Relaxed structures from a DFT study of randomly placed Zr atoms on Al sites in Al3Zr (I4/mmm); D023 structure, 12.0 per 100 lattice sites, or 16% of the Al sites

They can include metastable forms, forms that only their symmetry keeps from distorting, and reference structures, such as a clean host or a free molecule. Many lattices were held, and may come from another functional. Learned potentials proposed many of the starting structures, and made any amorphous part.

A periodic cell (131 Al and 77 Zr atoms), relaxed in PBEsol with the lattice free:
208
Lattice="-8.2003 -12.2811 0.019 12.2739 -8.1697 -0.0152 -0.0272 -0.0087 17.2843" pbc="T T T"
Zr -4.191 -14.415 0.038
Al 0.075 -14.367 0.048
Al -2.064 -12.668 0.036
Zr 6.113 -12.477 0.033
Al -6.117 -12.226 0.036
Al 8.135 -10.289 0.004
Al 6.099 -8.24 0.036
Al 10.192 -8.189 -0.007
Al 4.05 -6.198 0.041
Al 8.14 -6.186 0.03
Al -3.964 -6.088 0.044
Al 0.058 -6.104 0.028
Al 2.045 -4.195 0.042
Al -2.026 -4.082 0.015
Al 0.08 -2.054 0.012
Al 4.108 -18.36 0.061
Al 2.01 -16.445 0.087
Zr 6.13 -16.168 0.127
Al 3.874 -14.294 0.082
Al -3.969 -10.171 0.052
Al -1.992 -7.881 0.062
Al 1.926 -10.221 2.042
Zr 8.115 -8.247 2.02
Zr 12.217 -8.245 2.014
Zr 0 -16.427 2.097
Zr -0.043 -12.285 2.098
Zr -3.993 -12.244 2.101
Zr 3.963 -12.235 2.127
Zr 8.242 -12.225 2.082
Al 6.067 -10.277 2.119
Al 10.238 -10.234 2.071
Zr 4.03 -8.223 2.061
Zr -3.865 -8.088 2.133
Zr -0.012 -8.138 2.106
Zr 0.023 -4.103 2.053
Al 1.984 -18.5 2.189
Zr 3.87 -16.308 2.214
Al -2.084 -14.421 2.185
Al 1.941 -14.273 2.202
Zr -6.08 -10.216 2.215
Al 2.009 -6.195 2.187
Al 6.12 -6.193 2.171
Al -1.974 -6.052 2.198
Zr 4.032 -4.242 2.17
Al 2.048 -2.045 2.21
Al 6.126 -14.277 2.305
Al -1.973 -10.209 2.501
Al 4.036 -18.511 4.283
Al 1.855 -16.459 4.305
Zr 6.184 -16.362 4.255
Zr -4.086 -14.315 4.339
Al -0.118 -14.31 4.282
Al 4.037 -14.216 4.295
Al -6.201 -12.308 4.307
Al 1.948 -12.199 4.276
Al 6.077 -12.203 4.286
Al 4.045 -10.171 4.305
Al 8.068 -10.207 4.292
Zr 10.202 -8.312 4.281
Al 2.022 -8.184 4.336
Al 6.077 -8.213 4.317
Al 8.094 -6.216 4.303
Al -4.013 -6.128 4.292
Al 0.035 -6.125 4.349
Al 2.04 -4.15 4.342
Al -1.971 -4.033 4.287
Al 0.092 -2.11 4.32
Al -2.002 -12.229 4.393
Al -3.996 -10.255 4.371
Al 0.031 -10.189 4.399
Al -1.996 -8.121 4.392
Al 4.063 -6.205 4.353
Al 6.138 -4.167 4.353
Al 8.223 -12.261 6.117
Zr 4.074 -16.365 6.201
Al 3.98 -12.25 6.3
Zr 1.978 -14.316 6.438
Al -8.199 -12.286 6.43
Al 8.148 -8.265 6.419
Al 0.085 -4.094 6.45
Zr 1.971 -18.509 6.544
Al -0.04 -16.383 6.488
Zr 6.133 -14.184 6.5
Al -4.038 -12.256 6.517
Al -0.013 -12.186 6.54
Zr 2.031 -10.14 6.543
Al 4.119 -8.181 6.545
Al -0.006 -8.147 6.503
Al -4.123 -8.049 6.55
Al 4.084 -4.087 6.509
Zr -2.07 -14.302 6.576
Zr -6.044 -10.287 6.563
Zr 6.091 -10.339 6.593
Zr 10.271 -10.283 6.587
Zr -2.067 -10.113 6.642
Zr 2.056 -6.165 6.606
Zr -1.976 -6.07 6.577
Zr 6.122 -6.139 6.56
Zr 2.07 -2.013 6.6
Al 4.106 -18.365 8.53
Al 2.066 -16.393 8.52
Al 4.017 -14.521 8.531
Al -2.081 -16.345 8.642
Al 6.128 -16.275 8.566
Zr 0.054 -14.233 8.602
Al -6.112 -12.212 8.618
Al -2.073 -12.216 8.637
Al 8.163 -10.454 8.626
Al -4.1 -10.157 8.65
Al 2.019 -8.193 8.633
Al 10.19 -8.23 8.605
Al -2.127 -8.063 8.648
Al 0.022 -6.15 8.61
Al 8.192 -6.08 8.571
Al -1.775 -4.08 8.61
Al 2.086 -4.086 8.644
Al 0.06 -1.992 8.6
Al -4.081 -14.326 8.676
Zr 8.038 -13.67 8.663
Al 5.52 -12.29 8.678
Zr 2.233 -12.225 8.666
Al -0.009 -10.25 8.653
Al 4.051 -10.037 8.673
Zr 6.254 -8.24 8.657
Al 4.113 -6.144 8.668
Zr 2.004 -18.439 10.576
Al 4.085 -16.427 10.649
Zr 10.213 -10.296 10.621
Zr 1.962 -6.235 10.637
Zr 2.046 -1.899 10.633
Al 4.054 -20.418 10.747
Al -0.005 -16.328 10.67
Zr -1.998 -14.241 10.687
Al 0.027 -12.216 10.721
Zr 6.129 -10.402 10.731
Zr -6.099 -10.207 10.653
Zr -2.104 -10.143 10.67
Al -4.134 -8.072 10.719
Zr -2.059 -6.065 10.691
Zr 6.281 -6.118 10.653
Zr 2.067 -14.346 10.761
Zr 6.044 -14.312 10.763
Zr 2 -10.16 10.797
Al 8.225 -8.28 10.777
Al -0.081 -8.155 10.807
Al 4.162 -8.164 10.787
Al 0.057 -4.06 10.794
Al -4.066 -12.227 10.861
Zr 4.124 -4.075 10.879
Al 3.987 -12.284 11.097
Al 8.152 -12.324 11.233
Al -0.049 -10.245 12.814
Zr 3.912 -18.364 12.926
Al 1.767 -16.406 12.94
Al 6.184 -16.363 12.934
Al -2.08 -12.265 12.886
Al -4.114 -10.178 12.92
Al 10.143 -8.257 12.908
Zr 6.222 -8.151 12.945
Al -2.062 -8.109 12.887
Al 1.979 -4.045 12.908
Zr 0.006 -1.995 12.941
Zr 3.94 -14.535 12.96
Zr -4.167 -14.311 13.018
Al -0.008 -14.279 12.987
Al 1.948 -12.354 12.982
Al 6.051 -12.346 13.018
Al -6.161 -12.183 13.031
Al 8.197 -10.254 13.018
Al 4.104 -10.159 12.988
Al 1.912 -8.201 12.966
Al -4.093 -6.206 13.049
Zr 3.952 -6.164 12.968
Al 8.379 -6.248 12.998
Zr 0.004 -6.034 12.974
Al -2.067 -4.056 13.015
Zr -1.862 -16.512 13.073
Al -1.998 -10.215 14.673
Al 6.116 -14.434 15.028
Zr 1.886 -10.286 14.957
Al -2.136 -14.418 15.149
Al 6.095 -10.292 15.147
Al 10.2 -10.239 15.118
Al 2.016 -1.948 15.119
Al 2.007 -18.487 15.243
Al 1.96 -14.265 15.21
Zr -0.151 -12.358 15.189
Zr 4.066 -12.378 15.199
Zr 8.178 -12.285 15.219
Zr -3.988 -12.179 15.239
Zr -6.112 -10.102 15.201
Zr -0.138 -8.125 15.2
Al 1.962 -6.24 15.213
Al 6.105 -6.221 15.187
Al -2.031 -6.061 15.172
Zr 3.937 -4.217 15.187
Zr 0.077 -16.407 15.308
Zr 3.884 -16.333 15.275
Zr 8.17 -8.262 15.306
Zr -3.888 -8.157 15.254
Zr 4.059 -8.241 15.265
Zr 12.171 -8.191 15.268
Zr -0.016 -4.062 15.289
Zr -0.609 -10.28 17.239
Al 4.009 -10.315 17.245
Zr 6.079 -4.092 17.244
Al 1.9 -12.184 17.255
Al 1.922 -8.324 17.251

A periodic cell (131 Al and 77 Zr atoms), relaxed in PBEsol with the lattice free:
208
Lattice="10.1911 2.0636 8.6248 2.0562 14.4377 -8.6438 -10.1764 10.281 8.6163" pbc="T T T"
Zr 2.05 14.527 -6.556
Al 0.021 16.552 -6.539
Al 0.013 14.419 -4.371
Al 4.15 14.526 -4.353
Al -1.898 16.435 -4.366
Al 2.076 16.513 -4.362
Zr 2.159 12.479 -4.25
Zr 2.067 6.181 -2.438
Zr -1.895 18.533 -2.365
Zr -0.129 8.192 -2.297
Zr 2.126 10.207 -2.309
Al -2.057 14.385 -2.197
Zr 0.126 16.37 -2.187
Zr -0.063 12.389 -2.066
Al 6.184 14.486 -2.123
Zr 3.988 16.419 -2.122
Zr 8.214 16.537 -2.086
Zr -4.086 20.571 -2.112
Zr 4.239 12.443 -1.983
Al 2.073 14.317 -1.967
Al 2.051 18.57 -2.038
Al 2.024 4.284 -0.061
Al 4.081 6.13 -0.063
Al -0.015 6.172 -0.087
Zr 1.981 8.195 -0.112
Al 0.038 10.283 -0.061
Al -4.095 14.414 -0.126
Zr -1.914 16.432 -0.088
Al -3.993 18.483 -0.114
Al -1.975 20.562 -0.113
Zr -4.057 22.733 -0.1
Al 0.041 2.115 0.019
Zr -2.002 8.241 -0.025
Al 4.043 10.251 0.004
Al 2.05 12.245 0
Al -2.021 12.318 -0.021
Al 0.067 14.344 0.045
Zr 8.308 14.387 0.017
Zr 6.041 16.486 0.045
Al 10.256 16.558 -0.05
Al 0.052 18.554 -0.008
Al -6.089 20.59 -0.019
Al 6.144 12.344 0.086
Al 4.059 14.356 0.098
Zr 2.034 16.441 0.096
Al 4.042 18.565 0.09
Al 2.024 20.589 0.066
Zr -4.064 12.34 1.95
Zr 8.086 8.131 2.035
Al -6.049 14.381 2.037
Zr -4.014 16.434 1.999
Al -1.96 18.523 2.018
Zr -3.982 20.569 1.952
Zr -0.061 20.759 2.043
Zr -0.025 4.141 2.057
Al 6.084 6.114 2.125
Al 2.03 6.219 2.097
Zr 4.07 8.232 2.078
Zr -4.102 8.254 2.077
Zr -0.017 8.271 2.131
Al 6.094 10.232 2.128
Al -2.054 10.294 2.127
Al 2.026 10.269 2.109
Zr -0.019 12.299 2.078
Zr 4.079 12.257 2.108
Al -2.045 14.346 2.095
Zr 8.237 16.495 2.101
Al -6.009 18.498 2.069
Zr 4.06 20.819 2.06
Al -2.023 22.794 2.059
Al 2.007 2.131 2.153
Zr 4.025 4.159 2.179
Al -2.034 6.215 2.158
Zr 8.076 12.289 2.166
Al 2.037 14.272 2.157
Al 6.142 14.356 2.163
Al 10.262 14.387 2.23
Zr -0.032 16.334 2.242
Zr -7.996 20.589 2.176
Al -6.021 22.723 2.153
Zr 4.063 16.308 2.293
Zr 2.043 18.589 2.325
Zr 6.073 18.593 2.333
Al -4.037 10.312 4.243
Al -6.07 12.387 4.197
Al -4.006 14.358 4.216
Al -5.933 16.397 4.218
Al -3.922 18.41 4.194
Al -7.905 18.515 4.214
Al -0.031 22.654 4.241
Al 1.918 4.139 4.328
Al -1.913 4.173 4.28
Al 0.037 6.237 4.3
Al 8.101 6.167 4.293
Al -3.994 6.271 4.339
Al 10.085 8.067 4.268
Al 6.112 8.231 4.309
Al 1.973 8.322 4.331
Al 4.042 10.236 4.341
Al 8.008 10.207 4.274
Al 0.009 10.31 4.323
Al 2.037 12.246 4.312
Al -2.043 12.303 4.259
Al 6.071 12.273 4.321
Al 10.168 12.452 4.306
Al 0.013 14.229 4.331
Al 4.059 14.208 4.329
Al 8.134 14.364 4.319
Al 1.996 16.304 4.264
Al 6.209 16.348 4.295
Al -2.093 16.399 4.294
Al -0.143 18.649 4.284
Al 4.05 18.736 4.331
Zr -5.742 20.612 4.32
Al -2.147 20.636 4.262
Al 1.981 20.709 4.264
Al 6.095 20.759 4.283
Al 4.039 22.679 4.323
Al -3.993 22.843 4.256
Al -2.006 24.734 4.287
Al 4.038 2.098 4.361
Al 6.163 4.2 4.37
Zr 4.003 6.247 4.37
Al -2.031 8.309 4.355
Zr 4.011 16.437 6.213
Zr 0.1 24.731 6.202
Al -4.025 12.363 6.285
Zr 0.034 16.476 6.265
Zr 3.986 4.131 6.398
Zr -6.131 10.39 6.359
Al 8.122 12.34 6.445
Zr -6.016 14.375 6.443
Zr 6.1 18.524 6.381
Zr 2.034 18.694 6.439
Al 8.121 4.18 6.54
Zr 10.083 6.138 6.537
Al 8.107 8.234 6.485
Al -4.052 8.317 6.457
Al 0.001 8.338 6.511
Zr -1.972 10.341 6.545
Zr 6.074 10.277 6.542
Al 0.043 12.307 6.516
Al 4.076 12.309 6.488
Al -8.164 12.436 6.457
Zr -1.994 14.303 6.51
Al -3.94 16.368 6.523
Zr -5.867 18.432 6.479
Al -0.027 20.63 6.452
Zr 2.106 22.536 6.513
Zr -2.121 22.577 6.482
Zr -1.906 6.324 6.574
Zr 1.91 6.322 6.634
Zr 6.14 6.259 6.625
Al 4.046 8.231 6.555
Zr 2.041 10.302 6.629
Zr 2.041 14.23 6.575
Zr 6.135 14.328 6.551
Zr -2.073 18.592 6.556
Al 4.101 20.594 6.55
Al -4.053 20.564 6.738
Al 4.09 14.451 8.545
Al -1.959 16.422 8.546
Al 2.046 16.5 8.483
Al 4.103 18.477 8.52
Al -2.131 8.349 8.637
Al 2.054 8.293 8.646
Zr -8.045 10.292 8.639
Al 4.085 10.314 8.633
Zr -4.163 10.573 8.615
Al 6.079 12.331 8.604
Al 2.058 12.354 8.64
Al -6.278 12.462 8.615
Zr -4.066 14.231 8.635
Al 0.033 14.456 8.57
Al -4.046 18.45 8.649
Al 0.034 18.522 8.601
Al 2.047 24.763 8.566
Al 6.034 4.159 8.686
Al 4.045 6.1 8.681
Al 8.125 6.241 8.652
Al 6.066 8.265 8.658
Al 0.002 10.323 8.655
Al -1.886 12.359 8.666
Al -1.969 20.56 8.695
Al 2.08 20.555 8.708
Zr 0.063 22.64 8.655
Zr 2.015 10.334 10.634
Zr 2.078 14.467 10.597
Al 4.073 8.298 10.749
Zr -1.944 14.438 10.719
Al 0.05 16.483 10.675
Zr 2.176 18.43 10.717
Zr 6.17 6.268 10.76
Al -0.027 8.291 10.776
Zr -1.95 10.357 10.799
Zr -6.044 10.477 10.837
Al 0.066 12.422 10.75
Al 4.074 12.383 10.776
Al -3.992 12.438 10.951
Zr 0.018 20.501 10.965
Zr 4.009 10.328 12.94
Al 0.131 10.357 12.902
Al -1.961 12.492 12.95
Al 2.018 12.479 12.866
Al 0.044 14.463 12.892
Al 2.076 16.386 12.865
Al 1.97 10.326 15.114
Zr 0.043 12.531 15.141

A periodic cell (131 Al and 77 Zr atoms), relaxed in PBEsol with the lattice free:
208
Lattice="-12.3218 4.1066 -0.0063 -4.107 -16.4255 -0.0032 0.0093 0.0012 17.162" pbc="T T T"
Zr -14.375 -12.324 0.009
Al -10.271 -12.334 0.005
Al -12.307 -10.292 0.005
Al -14.358 -8.211 0.025
Zr -8.253 -6.169 0.023
Al -14.366 -4.103 -0.002
Al -12.308 -2.058 0.027
Al -8.257 -2.003 0.034
Al -10.269 0.047 0.029
Al -8.178 2.097 -0.006
Zr -4.226 -12.371 1.945
Zr -8.235 -12.358 1.982
Al -6.185 -10.331 2.044
Zr -8.214 -8.35 2.024
Zr -4.228 -8.276 1.971
Zr -12.217 -4.189 1.998
Zr -8.206 -4.015 2.036
Zr -4.15 -4.004 1.968
Zr -4.152 0.049 1.998
Zr -0.049 -0.001 2.038
Zr -12.347 0.15 2.005
Zr -8.138 0.119 2.034
Al -10.254 -14.353 2.127
Al -6.204 -14.4 2.116
Zr -12.257 -12.327 2.145
Al -14.383 -10.259 2.138
Al -10.236 -10.325 2.117
Zr -12.212 -8.307 2.071
Al -6.162 -6.129 2.06
Al -6.179 -1.992 2.126
Al -2.098 -2.005 2.064
Al -10.213 -6.202 2.167
Zr -14.352 -6.121 2.224
Al -10.253 2.087 2.185
Zr -2.008 -6.199 2.27
Zr -10.331 -1.961 2.309
Al -4.128 -14.341 4.242
Al -6.257 -12.402 4.237
Al -12.231 -10.281 4.213
Al -8.142 -10.321 4.249
Al -4.236 -6.294 4.231
Zr -8.087 -6.174 4.201
Al -8.226 -14.332 4.268
Al -14.484 -12.306 4.264
Al -10.16 -12.323 4.261
Zr -4.249 -10.342 4.286
Al -10.124 -8.259 4.281
Al -6.204 -8.298 4.284
Zr -14.389 -8.21 4.285
Al -12.181 -6.16 4.285
Al -14.379 -4.156 4.264
Al -10.21 -4.131 4.274
Zr -6.077 -4.077 4.322
Zr -2.218 -3.982 4.257
Al -12.315 -2.016 4.291
Al -8.167 -2.011 4.252
Al -4.225 -1.95 4.264
Al -6.222 0.015 4.276
Zr -2.012 -0.04 4.306
Al -10.242 0.089 4.292
Al -12.248 2.028 4.286
Al -8.216 2.021 4.276
Zr -12.321 -12.26 6.215
Zr -12.284 -8.322 6.247
Zr -2.125 -6.202 6.277
Al -4.151 -8.263 6.449
Al -8.167 -8.215 6.42
Al -12.281 -4.103 6.352
Al -8.205 -4.146 6.414
Zr -10.188 -2.036 6.388
Al -12.29 -0.028 6.351
Al -8.219 0.032 6.437
Zr -4.163 0.045 6.388
Al -12.307 4.08 6.425
Zr -10.306 -14.335 6.537
Zr -6.11 -14.253 6.53
Al -8.214 -12.357 6.458
Al -4.073 -12.265 6.524
Zr -14.498 -10.283 6.532
Zr -10.084 -10.287 6.525
Zr -10.186 -6.165 6.51
Zr -14.394 -6.085 6.505
Zr -1.979 -2.106 6.486
Zr -10.239 2.009 6.524
Zr -6.209 -10.317 6.594
Zr -6.162 -6.203 6.605
Al -4.182 -4.058 6.568
Zr -6.32 -2.055 6.565
Al -14.353 -12.307 8.549
Al -10.276 -12.311 8.535
Al -12.298 -10.282 8.494
Al -14.318 -8.214 8.519
Al -10.275 -8.245 8.524
Zr -12.272 -2.055 8.508
Al -8.213 2.099 8.547
Al -8.202 -14.394 8.61
Al -4.099 -14.325 8.6
Al -6.145 -12.314 8.59
Al -8.172 -10.266 8.592
Al -6.06 -8.213 8.637
Zr -2.021 -8.094 8.601
Al -12.302 -6.183 8.562
Al -8.229 -6.168 8.569
Zr -1.995 -4.181 8.556
Al -10.318 -4.146 8.602
Al -6.129 -4.104 8.647
Al -8.289 -2.071 8.554
Al -10.253 0.013 8.55
Al -6.158 -0.003 8.611
Zr -2.032 -0.05 8.553
Al -12.251 1.993 8.566
Al -4.078 -10.232 8.658
Al -4.129 -6.114 8.714
Al -4.118 -2.099 8.666
Zr -10.32 -14.318 10.593
Zr -6.085 -14.323 10.63
Zr -14.374 -10.288 10.571
Zr -6.195 -10.315 10.606
Zr -10.208 -10.24 10.558
Zr -10.194 -6.294 10.603
Zr -6.382 -2.095 10.638
Al -12.193 0.024 10.648
Zr -10.223 2.146 10.604
Al -16.399 -12.286 10.715
Al -12.281 -12.269 10.689
Al -8.222 -12.336 10.69
Al -4.078 -12.324 10.698
Al -12.307 -8.268 10.691
Al -8.187 -8.244 10.713
Zr -14.354 -6.313 10.689
Zr -6.336 -6.141 10.65
Al -8.306 -4.149 10.727
Zr -10.199 -2.005 10.675
Zr -1.884 -2.045 10.726
Al -8.243 0.055 10.662
Zr -1.96 -6.062 10.823
Zr -4.122 -0.082 10.84
Zr -12.323 -4.162 10.947
Zr -4.067 -8.151 10.953
Zr -4.135 -4.067 10.994
Al -8.209 -14.34 12.838
Al -6.162 -12.327 12.833
Al -4.137 -14.41 12.876
Zr -10.247 -12.261 12.861
Al -14.343 -12.235 12.878
Al -12.289 -10.271 12.851
Al -8.159 -10.25 12.862
Al -4.116 -10.348 12.879
Zr -14.369 -8.334 12.908
Al -10.25 -8.272 12.869
Al -6.223 -8.221 12.873
Al -12.27 -6.266 12.914
Al -8.247 -6.198 12.877
Al -10.228 -4.169 12.923
Al -6.284 -4.117 12.903
Al -1.935 -4.032 12.948
Al -8.251 -2.055 12.933
Al -12.229 -2.014 12.949
Al -4.154 -2.023 12.933
Al -6.269 0.028 12.866
Al -2.001 0.038 12.884
Zr -10.23 0.103 12.895
Al -8.198 2.126 12.889
Al -12.256 2.18 12.916
Al -4.173 -6.139 12.962
Al -14.348 -4.172 12.969
Al -10.251 -14.356 14.967
Al -6.187 -14.373 14.962
Al -10.246 -10.278 15.025
Al -6.142 -10.269 14.953
Zr -4.102 -8.196 15.049
Al -14.37 -6.191 14.998
Al -10.236 -6.166 15
Al -6.194 -6.154 15.032
Al -2.028 -6.158 15.014
Zr -4.113 -4.082 15.046
Al -10.278 -2.014 15.001
Al -6.176 -2.046 15.007
Al -2.06 -2.04 15.007
Al -10.255 2.094 15.025
Zr -4.189 -16.387 15.111
Zr -12.241 -12.295 15.116
Zr -8.185 -12.333 15.131
Zr -4.155 -12.322 15.128
Al -14.364 -10.266 15.088
Zr -8.196 -8.275 15.095
Zr -12.275 -8.209 15.138
Zr -12.31 -4.128 15.093
Zr -8.226 -4.066 15.109
Zr -4.116 -0.014 15.068
Zr -12.348 0.024 15.153
Zr -8.169 0.011 15.166
Al -8.226 -14.387 17.117
Al -4.126 -14.388 17.14
Al -6.181 -12.331 17.101
Al -8.231 -10.296 17.13
Al -4.048 -10.264 17.111
Al -10.263 -8.276 17.145
Al -6.174 -8.249 17.092
Al -12.312 -6.185 17.136
Al -4.092 -6.165 17.139
Al -6.155 -4.081 17.119
Al -4.1 -2.023 17.109
Al -6.148 0.022 17.136
Al -2.094 0.029 17.129
Al -12.391 2.11 17.117
Al -2.076 -4.138 17.152
Al -10.24 -4.016 17.151
